Relaxed structures from a DFT study of F2 adsorbed on bare CoSi2(111), ending in a Si-Co-Si trilayer

They can include metastable forms and reference structures, such as a clean host or a free molecule. Learned potentials proposed many of the starting structures, and made any amorphous part.

A slab (27 Co, 2 F and 54 Si atoms), relaxed in r2SCAN+rVV10 with the first 27 atoms held:
83
Lattice="11.2586 0 0 -5.6293 9.7502 0 0 0 25" pbc="T T F"
Si 0 0 5
Si 3.753 0 5
Si 7.506 0 5
Si -1.876 3.25 5
Si 1.876 3.25 5
Si 5.629 3.25 5
Si -3.753 6.5 5
Si 0 6.5 5
Si 3.753 6.5 5
Co 0 2.167 5.766
Co 3.753 2.167 5.766
Co 7.506 2.167 5.766
Co -1.876 5.417 5.766
Co 1.876 5.417 5.766
Co 5.629 5.417 5.766
Co -3.753 8.667 5.766
Co 0 8.667 5.766
Co 3.753 8.667 5.766
Si 1.876 1.083 6.532
Si 5.629 1.083 6.532
Si 9.382 1.083 6.532
Si 0 4.333 6.532
Si 3.753 4.333 6.532
Si 7.506 4.333 6.532
Si -1.876 7.583 6.532
Si 1.876 7.583 6.532
Si 5.629 7.583 6.532
Si -0.006 2.175 8.041
Si 3.761 2.161 8.044
Si 7.51 2.156 8.033
Si -1.852 5.402 8.037
Si 1.865 5.416 8.041
Si 5.627 5.399 8.044
Si -3.74 8.677 8.044
Si 0.011 8.666 8.033
Si 3.736 8.676 8.048
Co 5.646 1.073 8.824
Co 9.375 1.09 8.843
Co 7.521 4.316 8.84
Co -1.855 7.577 8.84
Co 1.866 7.585 8.843
Co 1.88 1.091 8.856
Co 0.007 4.328 8.858
Co 3.747 4.325 8.856
Co 5.631 7.581 8.86
Si -0.004 0.012 9.548
Si -3.736 6.489 9.459
Si 3.74 6.496 9.547
Si -1.861 3.245 9.644
Si 5.637 3.239 9.556
Si 0.011 6.487 9.643
Si -1.864 9.747 9.554
Si 1.882 9.745 9.634
Si 1.872 3.251 9.652
Si 5.66 1.063 11.104
Si 9.36 1.098 11.128
Si 0.006 4.327 11.145
Si 7.518 4.284 11.146
Si -1.83 7.593 11.145
Si 1.851 7.592 11.127
Si 1.885 1.093 11.169
Si 3.747 4.316 11.168
Si 5.622 7.586 11.207
Co -3.731 6.485 11.682
Co 3.776 0.006 11.818
Co 11.249 0.012 11.811
Co 5.633 3.222 11.82
Co 3.737 6.498 11.809
Co 7.502 -0.001 11.946
Co 1.878 3.247 11.971
Co 9.381 3.244 11.959
Co 0.003 6.5 11.957
Si 3.773 2.152 12.528
Si -1.882 5.418 12.512
Si 5.647 5.407 12.509
Si -3.736 8.651 12.509
Si 3.742 8.669 12.495
Si -0.011 2.162 12.559
Si 7.496 2.161 12.578
Si 1.874 5.424 12.558
Si -0.003 8.675 12.576
F 5.709 5.484 14.111
F -3.771 8.563 14.111

A slab (27 Co, 2 F and 54 Si atoms), relaxed in r2SCAN+rVV10 with the first 27 atoms held:
83
Lattice="11.2586 0 0 -5.6293 9.7502 0 0 0 25" pbc="T T F"
Si 0 0 5
Si 3.753 0 5
Si 7.506 0 5
Si -1.876 3.25 5
Si 1.876 3.25 5
Si 5.629 3.25 5
Si -3.753 6.5 5
Si 0 6.5 5
Si 3.753 6.5 5
Co 0 2.167 5.766
Co 3.753 2.167 5.766
Co 7.506 2.167 5.766
Co -1.876 5.417 5.766
Co 1.876 5.417 5.766
Co 5.629 5.417 5.766
Co -3.753 8.667 5.766
Co 0 8.667 5.766
Co 3.753 8.667 5.766
Si 1.876 1.083 6.532
Si 5.629 1.083 6.532
Si 9.382 1.083 6.532
Si 0 4.333 6.532
Si 3.753 4.333 6.532
Si 7.506 4.333 6.532
Si -1.876 7.583 6.532
Si 1.876 7.583 6.532
Si 5.629 7.583 6.532
Si 0.025 2.153 8.037
Si 3.742 2.167 8.041
Si 7.503 2.15 8.044
Si -1.863 5.427 8.044
Si 1.889 5.418 8.033
Si 5.613 5.426 8.048
Si -3.758 8.677 8.041
Si 0.009 8.662 8.044
Si 3.758 8.657 8.033
Co 9.398 1.067 8.84
Co 0.022 4.329 8.84
Co 3.743 4.335 8.844
Co 1.893 7.574 8.824
Co 5.623 7.591 8.843
Co 1.884 1.079 8.858
Co 5.624 1.076 8.856
Co 7.509 4.332 8.86
Co -1.873 7.592 8.857
Si -1.858 3.24 9.46
Si 5.617 3.247 9.549
Si -3.756 6.512 9.547
Si 1.888 3.239 9.643
Si 0.013 6.499 9.556
Si 3.759 6.497 9.634
Si -5.614 9.747 9.642
Si 1.885 9.74 9.555
Si 3.749 0.003 9.652
Si 9.396 1.038 11.145
Si 1.884 1.081 11.145
Si 0.048 4.346 11.146
Si 3.728 4.345 11.128
Si 1.908 7.566 11.104
Si 5.608 7.601 11.128
Si 5.624 1.071 11.169
Si 7.499 4.338 11.208
Si -1.866 7.597 11.169
Co -1.854 3.238 11.682
Co 5.613 3.252 11.812
Co -3.761 6.515 11.81
Co 0.025 6.51 11.82
Co 1.881 9.726 11.818
Co 3.75 6.504 11.946
Co 3.755 0 11.971
Co 1.88 3.253 11.958
Co 5.63 9.747 11.958
Si -0.004 2.171 12.511
Si 7.527 2.159 12.51
Si -1.859 5.405 12.509
Si 5.62 5.424 12.497
Si 0.022 8.656 12.529
Si 3.75 2.178 12.56
Si 1.875 5.427 12.578
Si -3.762 8.665 12.558
Si 3.743 8.665 12.577
F 7.588 2.234 14.112
F -1.9 5.313 14.111

A slab (27 Co, 2 F and 54 Si atoms), relaxed in r2SCAN+rVV10 with the first 27 atoms held:
83
Lattice="11.2586 0 0 -5.6293 9.7502 0 0 0 25" pbc="T T F"
Si 0 0 5
Si 3.753 0 5
Si 7.506 0 5
Si -1.876 3.25 5
Si 1.876 3.25 5
Si 5.629 3.25 5
Si -3.753 6.5 5
Si 0 6.5 5
Si 3.753 6.5 5
Co 0 2.167 5.766
Co 3.753 2.167 5.766
Co 7.506 2.167 5.766
Co -1.876 5.417 5.766
Co 1.876 5.417 5.766
Co 5.629 5.417 5.766
Co -3.753 8.667 5.766
Co 0 8.667 5.766
Co 3.753 8.667 5.766
Si 1.876 1.083 6.532
Si 5.629 1.083 6.532
Si 9.382 1.083 6.532
Si 0 4.333 6.532
Si 3.753 4.333 6.532
Si 7.506 4.333 6.532
Si -1.876 7.583 6.532
Si 1.876 7.583 6.532
Si 5.629 7.583 6.532
Si 0.002 2.167 8.044
Si 3.74 2.165 8.043
Si 7.524 2.165 8.043
Si -1.868 5.424 8.032
Si 1.87 5.425 8.032
Si 5.632 5.44 8.035
Si -3.754 8.648 8.041
Si 0.002 8.645 8.05
Si 3.761 8.649 8.042
Co 0.003 4.344 8.821
Co 3.747 4.348 8.833
Co 7.517 4.346 8.836
Co -1.875 7.567 8.846
Co 1.883 7.568 8.845
Co 1.871 1.072 8.857
Co 5.633 1.082 8.868
Co 9.395 1.072 8.858
Co 5.634 7.582 8.859
Si -1.868 3.253 9.55
Si 1.875 3.253 9.546
Si 5.631 3.271 9.454
Si -3.751 6.503 9.644
Si 0.006 6.495 9.635
Si 3.762 6.504 9.642
Si -1.881 9.732 9.557
Si 1.889 9.732 9.555
Si 5.634 9.732 9.654
Si 0.007 4.348 11.101
Si 3.73 4.344 11.138
Si 7.547 4.345 11.141
Si -1.873 7.534 11.13
Si 1.888 7.534 11.13
Si 5.638 7.569 11.145
Si 5.638 1.044 11.217
Si 1.872 1.057 11.171
Si 9.405 1.058 11.172
Co 5.637 3.251 11.674
Co -1.85 3.245 11.813
Co 1.865 3.244 11.807
Co -1.878 9.711 11.822
Co 1.892 9.711 11.82
Co 0.007 6.473 11.948
Co 3.757 6.478 11.957
Co 7.515 6.478 11.96
Co 5.637 9.73 11.973
Si 0.006 2.175 12.52
Si 3.76 2.171 12.508
Si 7.509 2.17 12.509
Si 5.633 5.388 12.512
Si 0.005 8.633 12.507
Si -1.864 5.391 12.576
Si 1.875 5.389 12.572
Si -3.742 8.639 12.567
Si 3.753 8.638 12.562
F 3.851 2.198 14.11
F 7.416 2.192 14.111

A slab (27 Co, 2 F and 54 Si atoms), relaxed in r2SCAN+rVV10 with the first 27 atoms held:
83
Lattice="11.2586 0 0 -5.6293 9.7502 0 0 0 25" pbc="T T F"
Si 0 0 5
Si 3.753 0 5
Si 7.506 0 5
Si -1.876 3.25 5
Si 1.876 3.25 5
Si 5.629 3.25 5
Si -3.753 6.5 5
Si 0 6.5 5
Si 3.753 6.5 5
Co 0 2.167 5.766
Co 3.753 2.167 5.766
Co 7.506 2.167 5.766
Co -1.876 5.417 5.766
Co 1.876 5.417 5.766
Co 5.629 5.417 5.766
Co -3.753 8.667 5.766
Co 0 8.667 5.766
Co 3.753 8.667 5.766
Si 1.876 1.083 6.532
Si 5.629 1.083 6.532
Si 9.382 1.083 6.532
Si 0 4.333 6.532
Si 3.753 4.333 6.532
Si 7.506 4.333 6.532
Si -1.876 7.583 6.532
Si 1.876 7.583 6.532
Si 5.629 7.583 6.532
Si 0.009 2.174 8.032
Si 3.747 2.174 8.031
Si 7.508 2.189 8.034
Si -1.878 5.397 8.042
Si 5.637 5.397 8.043
Si -3.75 8.665 8.044
Si -0.013 8.662 8.043
Si 3.772 8.662 8.043
Si 1.879 5.394 8.051
Co 1.879 1.092 8.82
Co 5.623 1.096 8.831
Co 9.394 1.095 8.834
Co 0.002 4.316 8.847
Co 3.759 4.316 8.846
Co 7.51 4.331 8.859
Co -1.882 7.571 8.858
Co 1.88 7.582 8.871
Co 5.643 7.57 8.859
Si 7.507 0.021 9.446
Si 0.009 0.002 9.544
Si 3.752 0.001 9.543
Si 1.882 3.243 9.636
Si -1.875 3.251 9.645
Si 5.638 3.251 9.643
Si -0.006 6.48 9.561
Si 3.767 6.479 9.559
Si 7.511 6.48 9.655
Si 1.884 1.09 11.1
Si 5.606 1.087 11.135
Si 9.422 1.088 11.139
Si 0.003 4.276 11.132
Si 3.764 4.276 11.132
Si 7.514 4.312 11.146
Si -1.88 7.546 11.172
Si 1.884 7.531 11.22
Si 5.649 7.547 11.173
Co 1.883 9.74 11.666
Co -0.002 6.451 11.828
Co 3.768 6.451 11.826
Co -5.605 9.736 11.806
Co -1.887 9.735 11.804
Co 1.883 3.213 11.949
Co 5.634 3.219 11.958
Co 9.39 3.219 11.96
Co 7.513 6.472 11.974
Si 7.51 2.125 12.509
Si 1.882 5.372 12.514
Si -3.747 8.667 12.515
Si 0.008 8.664 12.507
Si 3.755 8.662 12.507
Si 0.011 2.131 12.573
Si 3.752 2.13 12.57
Si -1.867 5.379 12.57
Si 5.629 5.378 12.566
F 0.1 8.694 14.109
F 3.669 8.693 14.11

A slab (27 Co, 2 F and 54 Si atoms), relaxed in r2SCAN+rVV10 with the first 27 atoms held:
83
Lattice="11.2586 0 0 -5.6293 9.7502 0 0 0 25" pbc="T T F"
Si 0 0 5
Si 3.753 0 5
Si 7.506 0 5
Si -1.876 3.25 5
Si 1.876 3.25 5
Si 5.629 3.25 5
Si -3.753 6.5 5
Si 0 6.5 5
Si 3.753 6.5 5
Co 0 2.167 5.766
Co 3.753 2.167 5.766
Co 7.506 2.167 5.766
Co -1.876 5.417 5.766
Co 1.876 5.417 5.766
Co 5.629 5.417 5.766
Co -3.753 8.667 5.766
Co 0 8.667 5.766
Co 3.753 8.667 5.766
Si 1.876 1.083 6.532
Si 5.629 1.083 6.532
Si 9.382 1.083 6.532
Si 0 4.333 6.532
Si 3.753 4.333 6.532
Si 7.506 4.333 6.532
Si -1.876 7.583 6.532
Si 1.876 7.583 6.532
Si 5.629 7.583 6.532
Si 0.005 2.156 8.042
Si 3.756 2.17 7.954
Si 7.508 2.156 8.042
Si -1.876 5.437 8.028
Si 1.882 5.412 8.045
Si 5.627 5.412 8.045
Si -3.766 8.672 8.037
Si 0.016 8.672 8.039
Si 3.755 8.672 8.032
Co 9.387 1.078 8.831
Co -0.029 4.34 8.835
Co 7.538 4.34 8.836
Co 1.885 7.583 8.842
Co 5.625 7.583 8.841
Co 1.939 1.109 8.891
Co 5.575 1.109 8.893
Co 3.754 4.266 8.89
Co -1.876 7.587 8.881
Si -1.873 9.685 9.536
Si 0.008 0.006 9.591
Si 7.507 0.007 9.59
Si 9.383 3.234 9.647
Si 1.794 3.296 9.601
Si 5.715 3.296 9.603
Si 0.008 6.491 9.604
Si 3.756 6.489 9.63
Si 7.501 6.49 9.611
Co 3.757 2.093 10.439
Si 9.39 1.057 11.127
Si 0.013 4.312 11.147
Si 7.5 4.316 11.148
Si 1.912 7.559 11.138
Si 5.603 7.557 11.135
Si 1.82 1.046 11.173
Si 5.694 1.047 11.176
Si 3.756 4.434 11.16
Si -1.874 7.648 11.196
Co 1.922 3.191 11.898
Co 5.589 3.193 11.901
Co 9.385 3.242 11.943
Co -3.738 6.5 11.89
Co -0.008 6.498 11.88
Co -5.592 9.73 11.892
Co 1.853 9.732 11.887
Co 3.757 6.516 11.951
Si -0.032 2.174 12.567
Si 7.542 2.174 12.565
Si -1.874 5.399 12.554
Si 1.842 5.407 12.572
Si 5.67 5.408 12.576
Si -3.793 8.6 12.604
Si 0.037 8.607 12.584
Si 3.758 8.711 12.588
Si 3.755 2.603 12.931
F -3.254 8.992 14.059
F -0.473 8.978 14.054

A slab (27 Co, 2 F and 54 Si atoms), relaxed in r2SCAN+rVV10 with the first 27 atoms held:
83
Lattice="11.2586 0 0 -5.6293 9.7502 0 0 0 25" pbc="T T F"
Si 0 0 5
Si 3.753 0 5
Si 7.506 0 5
Si -1.876 3.25 5
Si 1.876 3.25 5
Si 5.629 3.25 5
Si -3.753 6.5 5
Si 0 6.5 5
Si 3.753 6.5 5
Co 0 2.167 5.766
Co 3.753 2.167 5.766
Co 7.506 2.167 5.766
Co -1.876 5.417 5.766
Co 1.876 5.417 5.766
Co 5.629 5.417 5.766
Co -3.753 8.667 5.766
Co 0 8.667 5.766
Co 3.753 8.667 5.766
Si 1.876 1.083 6.532
Si 5.629 1.083 6.532
Si 9.382 1.083 6.532
Si 0 4.333 6.532
Si 3.753 4.333 6.532
Si 7.506 4.333 6.532
Si -1.876 7.583 6.532
Si 1.876 7.583 6.532
Si 5.629 7.583 6.532
Si -0.001 2.155 8.032
Si 3.755 2.165 8.044
Si 7.522 2.177 8.042
Si -1.894 5.402 8.035
Si 1.89 5.403 8.043
Si 5.65 5.419 8.042
Si -3.761 8.668 8.031
Si -0.002 8.679 8.043
Si 3.775 8.676 8.05
Co 1.87 1.076 8.82
Co 9.398 1.089 8.847
Co -0.004 4.317 8.834
Co -1.89 7.582 8.831
Co 5.648 7.586 8.846
Co 5.638 1.094 8.858
Co 3.771 4.328 8.859
Co 7.511 4.33 8.859
Co 1.88 7.58 8.871
Si -0.017 6.487 9.45
Si 3.751 -0.001 9.542
Si 1.88 3.241 9.547
Si 7.52 0.014 9.56
Si -1.876 3.248 9.643
Si 3.778 6.498 9.56
Si 7.509 6.491 9.642
Si -5.62 9.748 9.635
Si 5.649 3.255 9.655
Si 1.874 1.071 11.1
Si 9.434 1.107 11.131
Si 0.016 4.294 11.139
Si 7.528 4.336 11.145
Si -1.891 7.599 11.136
Si 5.684 7.6 11.131
Si 5.658 1.103 11.173
Si 3.793 4.331 11.172
Si 1.925 7.6 11.22
Co 0.012 6.497 11.67
Co 3.759 0.015 11.803
Co 7.547 0.024 11.826
Co 1.901 3.233 11.809
Co 3.802 6.508 11.827
Co 0.034 0.011 11.948
Co -1.846 3.256 11.959
Co 5.657 3.256 11.974
Co -3.724 6.51 11.957
Si 3.755 2.16 12.517
Si -1.84 5.431 12.509
Si 1.881 5.414 12.508
Si 0.006 8.66 12.507
Si 3.793 8.682 12.512
Si 0.036 2.173 12.574
Si 7.543 2.175 12.568
Si 5.662 5.433 12.567
Si -3.722 8.684 12.57
F 1.806 5.478 14.11
F 0.022 8.565 14.108

A slab (27 Co, 2 F and 54 Si atoms), relaxed in r2SCAN+rVV10 with the first 27 atoms held:
83
Lattice="11.2586 0 0 -5.6293 9.7502 0 0 0 25" pbc="T T F"
Si 0 0 5
Si 3.753 0 5
Si 7.506 0 5
Si -1.876 3.25 5
Si 1.876 3.25 5
Si 5.629 3.25 5
Si -3.753 6.5 5
Si 0 6.5 5
Si 3.753 6.5 5
Co 0 2.167 5.766
Co 3.753 2.167 5.766
Co 7.506 2.167 5.766
Co -1.876 5.417 5.766
Co 1.876 5.417 5.766
Co 5.629 5.417 5.766
Co -3.753 8.667 5.766
Co 0 8.667 5.766
Co 3.753 8.667 5.766
Si 1.876 1.083 6.532
Si 5.629 1.083 6.532
Si 9.382 1.083 6.532
Si 0 4.333 6.532
Si 3.753 4.333 6.532
Si 7.506 4.333 6.532
Si -1.876 7.583 6.532
Si 1.876 7.583 6.532
Si 5.629 7.583 6.532
Si -0.007 2.174 8.031
Si 3.756 2.19 8.035
Si 7.514 2.174 8.032
Si 1.885 5.399 8.042
Si 5.627 5.399 8.042
Si -3.765 8.665 8.043
Si 0.018 8.665 8.043
Si 3.755 8.668 8.044
Si -1.874 5.394 8.05
Co 1.871 1.098 8.833
Co 5.64 1.096 8.836
Co 9.384 1.094 8.822
Co 0.007 4.317 8.845
Co 7.508 4.318 8.846
Co 3.758 4.333 8.859
Co -1.872 7.583 8.868
Co 1.889 7.573 8.859
Co 5.624 7.573 8.857
Si -0.001 0.004 9.546
Si 3.754 0.021 9.453
Si 7.514 0.003 9.548
Si -1.871 3.246 9.635
Si 1.886 3.254 9.643
Si 5.631 3.253 9.644
Si 0.013 6.481 9.557
Si 7.501 6.483 9.557
Si 3.758 6.482 9.654
Si 1.853 1.094 11.138
Si 5.67 1.095 11.141
Si 9.39 1.097 11.101
Si 0.011 4.284 11.13
Si 3.761 4.318 11.145
Si 7.51 4.283 11.13
Si -1.867 7.543 11.216
Si 1.898 7.557 11.172
Si 5.624 7.556 11.171
Co -1.868 9.749 11.674
Co 0.016 6.46 11.823
Co 7.504 6.461 11.822
Co 1.902 9.744 11.811
Co 5.618 9.743 11.808
Co 9.389 3.223 11.948
Co 1.881 3.227 11.957
Co 5.639 3.228 11.96
Co 3.76 6.479 11.973
Si 3.757 2.138 12.51
Si -1.871 5.383 12.509
Si -3.746 8.67 12.508
Si 0.004 8.669 12.508
Si 3.758 8.675 12.519
Si -0.001 2.139 12.573
Si 7.518 2.139 12.575
Si 1.876 5.387 12.564
Si 5.64 5.388 12.567
F -3.647 8.699 14.109
F -0.094 8.699 14.109

A slab (27 Co, 2 F and 54 Si atoms), relaxed in rev-vdW-DF2 with the first 27 atoms held:
83
Lattice="11.3464 0 0 -5.6732 9.8263 0 0 0 25.195" pbc="T T F"
Si 0 0 5.039
Si 3.782 0 5.039
Si 7.564 0 5.039
Si -1.891 3.275 5.039
Si 1.891 3.275 5.039
Si 5.673 3.275 5.039
Si -3.782 6.551 5.039
Si 0 6.551 5.039
Si 3.782 6.551 5.039
Co 0 2.184 5.811
Co 3.782 2.184 5.811
Co 7.565 2.184 5.811
Co -1.891 5.459 5.811
Co 1.891 5.459 5.811
Co 5.673 5.459 5.811
Co -3.782 8.735 5.811
Co 0 8.735 5.811
Co 3.782 8.735 5.811
Si 1.891 1.091 6.583
Si 5.673 1.091 6.583
Si 9.455 1.091 6.583
Si 0 4.367 6.583
Si 3.782 4.367 6.583
Si 7.564 4.367 6.583
Si -1.891 7.642 6.583
Si 1.891 7.642 6.583
Si 5.673 7.642 6.583
Si 3.785 2.187 8.018
Si 0.006 2.173 8.106
Si 7.567 2.173 8.106
Si -1.89 5.48 8.091
Si 1.897 5.454 8.107
Si 5.671 5.454 8.107
Si -3.796 8.739 8.102
Si 0.017 8.74 8.103
Si 3.785 8.742 8.093
Co 9.46 1.089 8.904
Co -0.033 4.374 8.904
Co 7.6 4.374 8.905
Co 1.901 7.642 8.911
Co 5.668 7.641 8.911
Co 1.954 1.118 8.965
Co 5.619 1.119 8.967
Co 3.784 4.295 8.963
Co -1.89 7.641 8.954
Si -1.887 9.756 9.621
Si 0.008 0.007 9.678
Si 7.565 0.008 9.676
Si 1.806 3.322 9.683
Si 5.762 3.324 9.686
Si 9.457 3.26 9.735
Si 0.009 6.542 9.689
Si 3.785 6.54 9.711
Si 7.559 6.541 9.698
Co 3.786 2.088 10.547
Si 9.463 1.067 11.221
Si 0.014 4.353 11.238
Si 7.56 4.358 11.24
Si 1.931 7.619 11.222
Si 5.642 7.617 11.219
Si 1.841 1.048 11.279
Si 5.732 1.051 11.282
Si 3.786 4.472 11.25
Si -1.89 7.739 11.3
Co 1.936 3.224 11.996
Co 5.633 3.226 12
Co -1.888 3.276 12.048
Co -3.766 6.559 11.993
Co -0.01 6.556 11.98
Co -5.64 9.805 11.996
Co 1.872 9.806 11.99
Co 3.786 6.568 12.054
Si -0.034 2.195 12.693
Si 7.602 2.195 12.692
Si -1.889 5.45 12.687
Si 1.852 5.459 12.704
Si 5.717 5.46 12.709
Si -3.825 8.673 12.727
Si 0.038 8.68 12.703
Si 3.787 8.779 12.727
Si 3.784 2.638 13.064
F -3.285 9.081 14.197
F -0.476 9.066 14.189

A slab (27 Co, 2 F and 54 Si atoms), relaxed in vdW-DF2 with the first 27 atoms held:
83
Lattice="11.6053 0 0 -5.8027 10.0505 0 0 0 25.77" pbc="T T F"
Si 0 0 5.154
Si 3.869 0 5.154
Si 7.737 0 5.154
Si -1.934 3.35 5.154
Si 1.934 3.35 5.154
Si 5.802 3.35 5.154
Si -3.869 6.7 5.154
Si 0 6.7 5.154
Si 3.869 6.7 5.154
Co 0 2.234 5.944
Co 3.869 2.234 5.944
Co 7.737 2.234 5.944
Co -1.934 5.584 5.944
Co 1.934 5.584 5.944
Co 5.802 5.584 5.944
Co -3.869 8.934 5.944
Co 0 8.934 5.944
Co 3.869 8.934 5.944
Si 1.934 1.116 6.733
Si 5.802 1.116 6.733
Si 9.671 1.116 6.733
Si 0 4.466 6.733
Si 3.869 4.466 6.733
Si 7.737 4.466 6.733
Si -1.934 7.817 6.733
Si 1.934 7.817 6.733
Si 5.802 7.817 6.733
Si 3.869 2.232 8.198
Si -0.011 2.231 8.289
Si 7.751 2.232 8.29
Si -1.931 5.608 8.261
Si 1.929 5.574 8.277
Si 5.811 5.575 8.277
Si -3.88 8.948 8.28
Si 0.015 8.947 8.281
Si 3.871 8.931 8.26
Co 9.673 1.103 9.142
Co -0.038 4.479 9.134
Co 7.781 4.481 9.134
Co 1.929 7.816 9.108
Co 5.815 7.816 9.107
Co 1.985 1.169 9.177
Co 5.755 1.171 9.177
Co 3.871 4.389 9.163
Co -1.932 7.813 9.178
Si -1.932 9.979 9.784
Si 1.858 3.409 9.939
Si 5.883 3.41 9.937
Si 3.871 6.697 9.931
Si 0.009 0.005 9.975
Si 7.731 0.006 9.976
Si 9.673 3.328 10.013
Si 0.01 6.688 9.996
Si 7.732 6.689 9.999
Co 3.869 1.92 10.991
Si 1.99 7.788 11.433
Si 5.75 7.788 11.432
Si 9.673 1.064 11.542
Si 0.008 4.491 11.54
Si 7.732 4.493 11.54
Si 3.87 4.555 11.494
Si -1.933 7.706 11.517
Si 1.779 1.11 11.561
Si 5.959 1.111 11.563
Co 1.969 3.332 12.295
Co 5.769 3.333 12.295
Co 3.87 6.708 12.296
Co -1.935 3.355 12.373
Co -3.849 6.765 12.391
Co -0.019 6.763 12.389
Co -5.76 9.998 12.388
Co 1.891 9.997 12.388
Si 1.907 5.62 13.045
Si 5.829 5.62 13.044
Si -0.041 2.241 13.059
Si 7.775 2.241 13.058
Si -1.936 5.565 13.104
Si 3.867 8.948 13.098
Si 3.87 2.753 13.397
Si -4.163 8.767 13.392
Si 0.286 8.771 13.384
F -0.574 9.38 14.635
F -3.325 9.365 14.662

A slab (27 Co, 2 F and 54 Si atoms), relaxed in RPBE with the first 27 atoms held:
83
Lattice="11.4353 0 0 -5.7177 9.9033 0 0 0 25.3925" pbc="T T F"
Si 0 0 5.079
Si 3.812 0 5.079
Si 7.624 0 5.079
Si -1.905 3.301 5.079
Si 1.905 3.301 5.079
Si 5.717 3.301 5.079
Si -3.812 6.602 5.079
Si 0 6.602 5.079
Si 3.812 6.602 5.079
Co 0 2.201 5.856
Co 3.812 2.201 5.856
Co 7.624 2.201 5.856
Co -1.906 5.502 5.856
Co 1.905 5.502 5.856
Co 5.717 5.502 5.856
Co -3.812 8.803 5.856
Co 0 8.803 5.856
Co 3.812 8.803 5.856
Si 1.905 1.1 6.635
Si 5.717 1.1 6.635
Si 9.529 1.1 6.635
Si 0 4.401 6.635
Si 3.812 4.401 6.635
Si 7.624 4.401 6.635
Si -1.906 7.702 6.635
Si 1.905 7.702 6.635
Si 5.717 7.702 6.635
Si 3.816 2.204 8.079
Si 0.006 2.19 8.168
Si 7.626 2.19 8.168
Si -1.905 5.525 8.153
Si 1.913 5.498 8.17
Si 5.715 5.498 8.17
Si -3.827 8.808 8.166
Si 0.018 8.808 8.167
Si 3.814 8.812 8.155
Co 1.968 1.127 9.033
Co 5.665 1.127 9.035
Co 9.534 1.098 8.971
Co 3.813 4.332 9.033
Co -0.033 4.408 8.972
Co 7.659 4.408 8.972
Co -1.905 7.702 9.029
Co 1.919 7.702 8.983
Co 5.71 7.702 8.983
Si 0.008 0.008 9.746
Si 7.625 0.009 9.745
Si -1.902 9.834 9.689
Si 1.819 3.349 9.753
Si 5.808 3.35 9.755
Si 9.53 3.286 9.802
Si 0.013 6.593 9.751
Si 3.815 6.591 9.789
Si 7.614 6.592 9.758
Co 3.816 2.104 10.629
Si 9.537 1.079 11.303
Si 0.013 4.383 11.322
Si 7.619 4.387 11.323
Si 3.816 4.509 11.337
Si 1.943 7.68 11.316
Si 5.689 7.679 11.314
Si 1.857 1.057 11.366
Si 5.776 1.059 11.368
Si -1.905 7.803 11.39
Co 1.95 3.25 12.088
Co -1.903 3.297 12.135
Co 5.679 3.252 12.09
Co -3.795 6.606 12.069
Co -0.011 6.604 12.059
Co -5.686 9.887 12.079
Co 1.889 9.888 12.075
Co 3.816 6.621 12.155
Si -1.904 5.489 12.743
Si -0.031 2.213 12.762
Si 7.659 2.214 12.76
Si 1.868 5.498 12.772
Si 5.761 5.499 12.776
Si -3.851 8.742 12.793
Si 0.036 8.749 12.774
Si 3.817 8.849 12.793
Si 3.814 2.679 13.159
F -3.376 9.092 14.311
F -0.419 9.084 14.302

A slab (27 Co and 54 Si atoms), relaxed in r2SCAN+rVV10 with the first 27 atoms held:
81
Lattice="11.2586 0 0 -5.6293 9.7502 0 0 0 25" pbc="T T F"
Si 0 0 5
Si 3.753 0 5
Si 7.506 0 5
Si -1.876 3.25 5
Si 1.876 3.25 5
Si 5.629 3.25 5
Si -3.753 6.5 5
Si 0 6.5 5
Si 3.753 6.5 5
Co 0 2.167 5.766
Co 3.753 2.167 5.766
Co 7.506 2.167 5.766
Co -1.876 5.417 5.766
Co 1.876 5.417 5.766
Co 5.629 5.417 5.766
Co -3.753 8.667 5.766
Co 0 8.667 5.766
Co 3.753 8.667 5.766
Si 1.876 1.083 6.532
Si 5.629 1.083 6.532
Si 9.382 1.083 6.532
Si 0 4.333 6.532
Si 3.753 4.333 6.532
Si 7.506 4.333 6.532
Si -1.876 7.583 6.532
Si 1.876 7.583 6.532
Si 5.629 7.583 6.532
Si -0.003 2.154 8.043
Si 3.756 2.166 7.956
Si 7.515 2.154 8.043
Si -1.875 5.446 8.028
Si 1.882 5.421 8.039
Si 5.626 5.422 8.04
Si -3.772 8.671 8.033
Si 0.022 8.671 8.033
Si 3.755 8.663 8.024
Co -0.028 4.346 8.831
Co 7.536 4.346 8.832
Co 1.882 7.583 8.847
Co 5.629 7.584 8.847
Co 1.929 1.108 8.892
Co 5.584 1.107 8.893
Co 9.386 1.068 8.851
Co 3.754 4.267 8.886
Co -1.875 7.591 8.886
Si -1.873 9.693 9.515
Si 0.004 0.001 9.642
Si 7.508 0.001 9.643
Si 9.383 3.236 9.643
Si 1.794 3.298 9.596
Si 5.714 3.298 9.596
Si 0.008 6.49 9.647
Si 3.755 6.496 9.634
Si 7.501 6.489 9.648
Co 3.756 2.091 10.444
Si 9.387 1.042 11.149
Si 0.011 4.326 11.139
Si 7.501 4.328 11.14
Si 1.893 7.577 11.133
Si 5.62 7.577 11.133
Si 1.818 1.048 11.171
Si 5.694 1.049 11.172
Si 3.756 4.442 11.158
Si -1.874 7.636 11.195
Co 1.919 3.202 11.892
Co 5.59 3.203 11.893
Co 9.383 3.239 11.935
Co -3.721 6.488 11.948
Co -0.027 6.487 11.946
Co 3.756 6.533 11.946
Co 0.039 0.006 11.982
Co 7.475 0.006 11.981
Si -0.031 2.204 12.573
Si 7.538 2.203 12.572
Si -1.875 5.369 12.575
Si 1.859 5.416 12.58
Si 5.65 5.415 12.581
Si -3.839 8.57 12.607
Si 0.086 8.574 12.6
Si 3.755 8.701 12.639
Si 3.754 2.58 12.912
